Relaxed structures from a DFT study of Al(acac) adsorbed on Ir(111)

They can include metastable forms and reference structures, such as a clean host or a free molecule. Learned potentials proposed many of the starting structures, and made any amorphous part.

A slab (AlC5H7Ir96O2), relaxed in rev-vdW-DF2 with the first 64 atoms held:
111
Lattice="10.9144 0 0 -5.4572 9.4522 0 0 0 30" pbc="T T F"
Ir 1.364 0.788 6
Ir 4.093 0.788 6
Ir 6.822 0.788 6
Ir 9.55 0.788 6
Ir 0 3.151 6
Ir 2.729 3.151 6
Ir 5.457 3.151 6
Ir 8.186 3.151 6
Ir -1.364 5.514 6
Ir 1.364 5.514 6
Ir 4.093 5.514 6
Ir 6.822 5.514 6
Ir -2.729 7.877 6
Ir 0 7.877 6
Ir 2.729 7.877 6
Ir 5.457 7.877 6
Ir 0 0 8.228
Ir 2.729 0 8.228
Ir 5.457 0 8.228
Ir 8.186 0 8.228
Ir -1.364 2.363 8.228
Ir 1.364 2.363 8.228
Ir 4.093 2.363 8.228
Ir 6.822 2.363 8.228
Ir -2.729 4.726 8.228
Ir 0 4.726 8.228
Ir 2.729 4.726 8.228
Ir 5.457 4.726 8.228
Ir -4.093 7.089 8.228
Ir -1.364 7.089 8.228
Ir 1.364 7.089 8.228
Ir 4.093 7.089 8.228
Ir 0 1.575 10.456
Ir 2.729 1.575 10.456
Ir 5.457 1.575 10.456
Ir 8.186 1.575 10.456
Ir -1.364 3.938 10.456
Ir 1.364 3.938 10.456
Ir 4.093 3.938 10.456
Ir 6.822 3.938 10.456
Ir -2.729 6.301 10.456
Ir 0 6.301 10.456
Ir 2.729 6.301 10.456
Ir 5.457 6.301 10.456
Ir -4.093 8.665 10.456
Ir -1.364 8.665 10.456
Ir 1.364 8.665 10.456
Ir 4.093 8.665 10.456
Ir 1.364 0.788 12.684
Ir 4.093 0.788 12.684
Ir 6.822 0.788 12.684
Ir 9.55 0.788 12.684
Ir 0 3.151 12.684
Ir 2.729 3.151 12.684
Ir 5.457 3.151 12.684
Ir 8.186 3.151 12.684
Ir -1.364 5.514 12.684
Ir 1.364 5.514 12.684
Ir 4.093 5.514 12.684
Ir 6.822 5.514 12.684
Ir -2.729 7.877 12.684
Ir 0 7.877 12.684
Ir 2.729 7.877 12.684
Ir 5.457 7.877 12.684
Ir 0.012 0.006 14.91
Ir 2.729 0.002 14.897
Ir 8.194 -0.001 14.901
Ir -1.359 2.365 14.897
Ir 1.367 2.352 14.926
Ir 4.099 2.366 14.885
Ir 6.828 2.359 14.91
Ir -2.723 4.722 14.909
Ir 0.007 4.715 14.905
Ir 2.732 4.714 14.905
Ir 5.461 4.723 14.903
Ir -4.088 7.096 14.908
Ir -1.36 7.089 14.906
Ir 1.369 7.085 14.899
Ir 4.099 7.092 14.907
Ir 0.004 9.451 14.9
Ir 2.796 1.555 17.112
Ir 5.471 1.568 17.086
Ir 8.193 1.565 17.085
Ir -1.365 3.94 17.084
Ir 4.117 3.935 17.082
Ir 6.83 3.933 17.088
Ir 1.377 3.963 17.099
Ir -2.716 6.297 17.087
Ir 0.015 6.295 17.085
Ir 2.741 6.295 17.087
Ir 5.47 6.294 17.087
Ir -4.077 8.642 17.088
Ir -1.346 8.654 17.088
Ir 1.377 8.655 17.082
Ir 4.098 8.651 17.089
Ir -0.04 1.558 17.155
Al 1.356 1.877 19.122
O 1.54 3.339 20.194
O 1.912 0.702 20.399
H 3.365 5.314 20.371
H -1.269 8.8 20.894
C 2.584 3.447 20.963
C 2.917 1.01 21.164
C 2.985 4.843 21.297
C 3.304 2.334 21.421
H 2.101 5.423 21.601
C -1.792 9.301 21.727
H 4.176 2.505 22.05
H 3.761 4.889 22.07
H -2.498 8.568 22.142
H 4.398 0.147 22.485

A slab (AlC5H7Ir96O2), relaxed in rev-vdW-DF2 with the first 64 atoms held:
111
Lattice="10.9144 0 0 -5.4572 9.4522 0 0 0 30" pbc="T T F"
Ir 1.364 0.788 6
Ir 4.093 0.788 6
Ir 6.822 0.788 6
Ir 9.55 0.788 6
Ir 0 3.151 6
Ir 2.729 3.151 6
Ir 5.457 3.151 6
Ir 8.186 3.151 6
Ir -1.364 5.514 6
Ir 1.364 5.514 6
Ir 4.093 5.514 6
Ir 6.822 5.514 6
Ir -2.729 7.877 6
Ir 0 7.877 6
Ir 2.729 7.877 6
Ir 5.457 7.877 6
Ir 0 0 8.228
Ir 2.729 0 8.228
Ir 5.457 0 8.228
Ir 8.186 0 8.228
Ir -1.364 2.363 8.228
Ir 1.364 2.363 8.228
Ir 4.093 2.363 8.228
Ir 6.822 2.363 8.228
Ir -2.729 4.726 8.228
Ir 0 4.726 8.228
Ir 2.729 4.726 8.228
Ir 5.457 4.726 8.228
Ir -4.093 7.089 8.228
Ir -1.364 7.089 8.228
Ir 1.364 7.089 8.228
Ir 4.093 7.089 8.228
Ir 0 1.575 10.456
Ir 2.729 1.575 10.456
Ir 5.457 1.575 10.456
Ir 8.186 1.575 10.456
Ir -1.364 3.938 10.456
Ir 1.364 3.938 10.456
Ir 4.093 3.938 10.456
Ir 6.822 3.938 10.456
Ir -2.729 6.301 10.456
Ir 0 6.301 10.456
Ir 2.729 6.301 10.456
Ir 5.457 6.301 10.456
Ir -4.093 8.665 10.456
Ir -1.364 8.665 10.456
Ir 1.364 8.665 10.456
Ir 4.093 8.665 10.456
Ir 1.364 0.788 12.684
Ir 4.093 0.788 12.684
Ir 6.822 0.788 12.684
Ir 9.55 0.788 12.684
Ir 0 3.151 12.684
Ir 2.729 3.151 12.684
Ir 5.457 3.151 12.684
Ir 8.186 3.151 12.684
Ir -1.364 5.514 12.684
Ir 1.364 5.514 12.684
Ir 4.093 5.514 12.684
Ir 6.822 5.514 12.684
Ir -2.729 7.877 12.684
Ir 0 7.877 12.684
Ir 2.729 7.877 12.684
Ir 5.457 7.877 12.684
Ir -1.352 2.355 14.886
Ir 1.365 2.367 14.905
Ir 4.097 2.361 14.902
Ir 6.829 2.361 14.9
Ir -2.718 4.726 14.899
Ir 0 4.729 14.924
Ir 2.724 4.724 14.905
Ir 5.464 4.723 14.905
Ir -4.082 7.083 14.912
Ir -1.355 7.079 14.909
Ir 1.372 7.08 14.896
Ir 4.093 7.085 14.907
Ir -5.453 9.45 14.903
Ir -2.721 9.446 14.907
Ir 0.005 9.446 14.9
Ir 2.731 9.448 14.91
Ir 0.012 1.556 17.081
Ir 2.739 1.569 17.086
Ir 5.47 1.569 17.084
Ir 8.197 1.569 17.087
Ir -1.389 3.895 17.106
Ir 1.399 3.916 17.103
Ir 4.105 3.932 17.087
Ir 6.826 3.926 17.085
Ir -2.733 6.301 17.089
Ir 2.753 6.299 17.084
Ir 5.468 6.292 17.088
Ir -4.083 8.661 17.089
Ir -1.353 8.669 17.088
Ir 1.377 8.662 17.086
Ir 4.105 8.658 17.087
Ir 0.025 6.342 17.153
Al -0.47 5.018 19.13
O 0.574 4.039 20.256
O -1.803 5.26 20.351
H 1.113 1.405 20.47
H 6.673 4.164 20.717
C 0.021 3.128 21.004
C -2.17 4.263 21.098
C 0.91 1.994 21.384
C -1.324 3.183 21.398
C 7.336 4.318 21.587
H 1.88 2.379 21.729
H 9.197 2.373 22.009
H 7.116 5.322 21.976
H 0.463 1.34 22.141
H 7.121 3.555 22.343

A slab (AlC5H7Ir96O2), relaxed in rev-vdW-DF2 with the first 64 atoms held:
111
Lattice="10.9144 0 0 -5.4572 9.4522 0 0 0 30" pbc="T T F"
Ir 1.364 0.788 6
Ir 4.093 0.788 6
Ir 6.822 0.788 6
Ir 9.55 0.788 6
Ir 0 3.151 6
Ir 2.729 3.151 6
Ir 5.457 3.151 6
Ir 8.186 3.151 6
Ir -1.364 5.514 6
Ir 1.364 5.514 6
Ir 4.093 5.514 6
Ir 6.822 5.514 6
Ir -2.729 7.877 6
Ir 0 7.877 6
Ir 2.729 7.877 6
Ir 5.457 7.877 6
Ir 0 0 8.228
Ir 2.729 0 8.228
Ir 5.457 0 8.228
Ir 8.186 0 8.228
Ir -1.364 2.363 8.228
Ir 1.364 2.363 8.228
Ir 4.093 2.363 8.228
Ir 6.822 2.363 8.228
Ir -2.729 4.726 8.228
Ir 0 4.726 8.228
Ir 2.729 4.726 8.228
Ir 5.457 4.726 8.228
Ir -4.093 7.089 8.228
Ir -1.364 7.089 8.228
Ir 1.364 7.089 8.228
Ir 4.093 7.089 8.228
Ir 0 1.575 10.456
Ir 2.729 1.575 10.456
Ir 5.457 1.575 10.456
Ir 8.186 1.575 10.456
Ir -1.364 3.938 10.456
Ir 1.364 3.938 10.456
Ir 4.093 3.938 10.456
Ir 6.822 3.938 10.456
Ir -2.729 6.301 10.456
Ir 0 6.301 10.456
Ir 2.729 6.301 10.456
Ir 5.457 6.301 10.456
Ir -4.093 8.665 10.456
Ir -1.364 8.665 10.456
Ir 1.364 8.665 10.456
Ir 4.093 8.665 10.456
Ir 1.364 0.788 12.684
Ir 4.093 0.788 12.684
Ir 6.822 0.788 12.684
Ir 9.55 0.788 12.684
Ir 0 3.151 12.684
Ir 2.729 3.151 12.684
Ir 5.457 3.151 12.684
Ir 8.186 3.151 12.684
Ir -1.364 5.514 12.684
Ir 1.364 5.514 12.684
Ir 4.093 5.514 12.684
Ir 6.822 5.514 12.684
Ir -2.729 7.877 12.684
Ir 0 7.877 12.684
Ir 2.729 7.877 12.684
Ir 5.457 7.877 12.684
Ir 2.734 0.001 14.905
Ir 5.463 0.007 14.908
Ir 8.19 0.002 14.908
Ir -1.362 2.362 14.901
Ir 1.371 2.362 14.9
Ir 4.106 2.365 14.9
Ir 6.824 2.369 14.907
Ir -2.727 4.725 14.894
Ir 0.002 4.721 14.91
Ir 2.729 4.732 14.888
Ir 5.464 4.715 14.925
Ir -1.364 7.083 14.907
Ir 1.366 7.088 14.905
Ir 4.099 7.079 14.906
Ir 6.823 7.076 14.906
Ir -5.453 9.448 14.9
Ir 0.015 1.566 17.083
Ir 2.735 1.564 17.087
Ir 5.468 1.553 17.087
Ir 8.206 1.562 17.09
Ir -1.346 3.93 17.087
Ir 1.376 3.928 17.085
Ir 4.051 3.924 17.11
Ir -2.707 6.3 17.083
Ir 0.01 6.296 17.088
Ir 2.727 6.301 17.082
Ir 5.466 6.323 17.101
Ir -4.08 8.658 17.086
Ir -1.352 8.658 17.087
Ir 1.377 8.658 17.088
Ir 4.109 8.656 17.085
Ir 6.888 3.915 17.157
Al 5.492 4.209 19.125
O 5.238 5.646 20.215
O 4.98 2.992 20.381
H 3.317 7.533 20.397
H 2.753 1.536 20.829
C 4.181 5.697 20.973
C 3.953 3.245 21.138
C 3.713 7.069 21.32
C 3.505 4.547 21.407
H 4.566 7.685 21.639
C 3.249 2.044 21.675
H 2.619 4.671 22.027
H 3.982 1.334 22.083
H 2.929 7.068 22.087
H 2.499 2.298 22.433

A slab (AlC5H7Ir96O2), relaxed in rev-vdW-DF2 with the first 64 atoms held:
111
Lattice="10.9144 0 0 -5.4572 9.4522 0 0 0 30" pbc="T T F"
Ir 1.364 0.788 6
Ir 4.093 0.788 6
Ir 6.822 0.788 6
Ir 9.55 0.788 6
Ir 0 3.151 6
Ir 2.729 3.151 6
Ir 5.457 3.151 6
Ir 8.186 3.151 6
Ir -1.364 5.514 6
Ir 1.364 5.514 6
Ir 4.093 5.514 6
Ir 6.822 5.514 6
Ir -2.729 7.877 6
Ir 0 7.877 6
Ir 2.729 7.877 6
Ir 5.457 7.877 6
Ir 0 0 8.228
Ir 2.729 0 8.228
Ir 5.457 0 8.228
Ir 8.186 0 8.228
Ir -1.364 2.363 8.228
Ir 1.364 2.363 8.228
Ir 4.093 2.363 8.228
Ir 6.822 2.363 8.228
Ir -2.729 4.726 8.228
Ir 0 4.726 8.228
Ir 2.729 4.726 8.228
Ir 5.457 4.726 8.228
Ir -4.093 7.089 8.228
Ir -1.364 7.089 8.228
Ir 1.364 7.089 8.228
Ir 4.093 7.089 8.228
Ir 0 1.575 10.456
Ir 2.729 1.575 10.456
Ir 5.457 1.575 10.456
Ir 8.186 1.575 10.456
Ir -1.364 3.938 10.456
Ir 1.364 3.938 10.456
Ir 4.093 3.938 10.456
Ir 6.822 3.938 10.456
Ir -2.729 6.301 10.456
Ir 0 6.301 10.456
Ir 2.729 6.301 10.456
Ir 5.457 6.301 10.456
Ir -4.093 8.665 10.456
Ir -1.364 8.665 10.456
Ir 1.364 8.665 10.456
Ir 4.093 8.665 10.456
Ir 1.364 0.788 12.684
Ir 4.093 0.788 12.684
Ir 6.822 0.788 12.684
Ir 9.55 0.788 12.684
Ir 0 3.151 12.684
Ir 2.729 3.151 12.684
Ir 5.457 3.151 12.684
Ir 8.186 3.151 12.684
Ir -1.364 5.514 12.684
Ir 1.364 5.514 12.684
Ir 4.093 5.514 12.684
Ir 6.822 5.514 12.684
Ir -2.729 7.877 12.684
Ir 0 7.877 12.684
Ir 2.729 7.877 12.684
Ir 5.457 7.877 12.684
Ir 0.011 0.006 14.911
Ir 2.729 0.002 14.898
Ir 8.194 -0.001 14.901
Ir -1.36 2.365 14.896
Ir 1.367 2.352 14.925
Ir 4.1 2.366 14.883
Ir 6.828 2.359 14.911
Ir -2.723 4.722 14.909
Ir 0.008 4.714 14.906
Ir 2.73 4.713 14.907
Ir 5.461 4.722 14.904
Ir -4.088 7.096 14.908
Ir -1.36 7.088 14.906
Ir 1.369 7.084 14.9
Ir 4.099 7.091 14.907
Ir 0.004 9.451 14.9
Ir 2.797 1.554 17.109
Ir 5.471 1.568 17.086
Ir 8.193 1.565 17.085
Ir -1.363 3.938 17.084
Ir 4.115 3.934 17.082
Ir 6.83 3.933 17.089
Ir 1.377 3.957 17.101
Ir -2.716 6.296 17.087
Ir 0.015 6.293 17.086
Ir 2.741 6.293 17.087
Ir 5.471 6.293 17.087
Ir -4.077 8.641 17.089
Ir 4.097 8.65 17.089
Ir -1.344 8.652 17.088
Ir 1.378 8.654 17.082
Ir -0.04 1.56 17.155
Al 1.361 1.759 19.129
O 1.818 0.479 20.344
O 1.688 3.148 20.26
H 3.697 4.934 20.482
H -1.465 8.368 20.693
C 2.754 3.122 21.006
C 2.869 0.657 21.088
C 3.381 1.928 21.392
C 3.291 4.458 21.393
C -1.929 8.86 21.567
H 2.472 5.102 21.744
H 4.281 1.99 22.001
H -2.685 8.163 21.955
H 4.082 4.393 22.149
H -1.159 9.051 22.323

A slab (AlC5H7Ir96O2), relaxed in rev-vdW-DF2 with the first 64 atoms held:
111
Lattice="10.9144 0 0 -5.4572 9.4522 0 0 0 30" pbc="T T F"
Ir 1.364 0.788 6
Ir 4.093 0.788 6
Ir 6.822 0.788 6
Ir 9.55 0.788 6
Ir 0 3.151 6
Ir 2.729 3.151 6
Ir 5.457 3.151 6
Ir 8.186 3.151 6
Ir -1.364 5.514 6
Ir 1.364 5.514 6
Ir 4.093 5.514 6
Ir 6.822 5.514 6
Ir -2.729 7.877 6
Ir 0 7.877 6
Ir 2.729 7.877 6
Ir 5.457 7.877 6
Ir 0 0 8.228
Ir 2.729 0 8.228
Ir 5.457 0 8.228
Ir 8.186 0 8.228
Ir -1.364 2.363 8.228
Ir 1.364 2.363 8.228
Ir 4.093 2.363 8.228
Ir 6.822 2.363 8.228
Ir -2.729 4.726 8.228
Ir 0 4.726 8.228
Ir 2.729 4.726 8.228
Ir 5.457 4.726 8.228
Ir -4.093 7.089 8.228
Ir -1.364 7.089 8.228
Ir 1.364 7.089 8.228
Ir 4.093 7.089 8.228
Ir 0 1.575 10.456
Ir 2.729 1.575 10.456
Ir 5.457 1.575 10.456
Ir 8.186 1.575 10.456
Ir -1.364 3.938 10.456
Ir 1.364 3.938 10.456
Ir 4.093 3.938 10.456
Ir 6.822 3.938 10.456
Ir -2.729 6.301 10.456
Ir 0 6.301 10.456
Ir 2.729 6.301 10.456
Ir 5.457 6.301 10.456
Ir -4.093 8.665 10.456
Ir -1.364 8.665 10.456
Ir 1.364 8.665 10.456
Ir 4.093 8.665 10.456
Ir 1.364 0.788 12.684
Ir 4.093 0.788 12.684
Ir 6.822 0.788 12.684
Ir 9.55 0.788 12.684
Ir 0 3.151 12.684
Ir 2.729 3.151 12.684
Ir 5.457 3.151 12.684
Ir 8.186 3.151 12.684
Ir -1.364 5.514 12.684
Ir 1.364 5.514 12.684
Ir 4.093 5.514 12.684
Ir 6.822 5.514 12.684
Ir -2.729 7.877 12.684
Ir 0 7.877 12.684
Ir 2.729 7.877 12.684
Ir 5.457 7.877 12.684
Ir 2.735 -0.001 14.9
Ir 5.47 0.002 14.9
Ir 8.188 0.006 14.908
Ir -1.362 2.362 14.894
Ir 1.367 2.358 14.91
Ir 4.093 2.369 14.887
Ir 6.828 2.352 14.924
Ir 0 4.719 14.907
Ir 2.731 4.724 14.905
Ir 5.464 4.716 14.906
Ir 8.187 4.713 14.906
Ir -4.088 7.085 14.9
Ir -1.359 7.09 14.905
Ir 1.37 7.096 14.907
Ir 4.097 7.091 14.908
Ir -5.455 9.451 14.901
Ir 0.018 1.567 17.086
Ir 2.74 1.565 17.085
Ir 5.415 1.56 17.108
Ir -1.343 3.937 17.084
Ir 1.375 3.933 17.088
Ir 4.091 3.937 17.082
Ir 6.83 3.959 17.102
Ir -2.716 6.295 17.086
Ir 0.013 6.295 17.087
Ir 2.741 6.294 17.088
Ir 5.473 6.293 17.085
Ir 1.375 8.642 17.087
Ir -4.078 8.655 17.083
Ir -1.358 8.652 17.087
Ir 4.113 8.65 17.09
Ir 8.252 1.553 17.157
Al 6.853 1.814 19.127
O 6.546 3.227 20.235
O 6.36 0.562 20.358
H 4.564 5.051 20.393
H -1.306 8.501 20.708
C 5.467 3.234 20.964
C 5.304 0.774 21.086
C 4.948 4.586 21.319
C 4.812 2.059 21.361
C -0.842 8.998 21.579
H 5.773 5.223 21.67
H 3.905 2.149 21.956
H -0.103 8.294 21.986
H 4.145 4.548 22.064
H -1.616 9.217 22.323
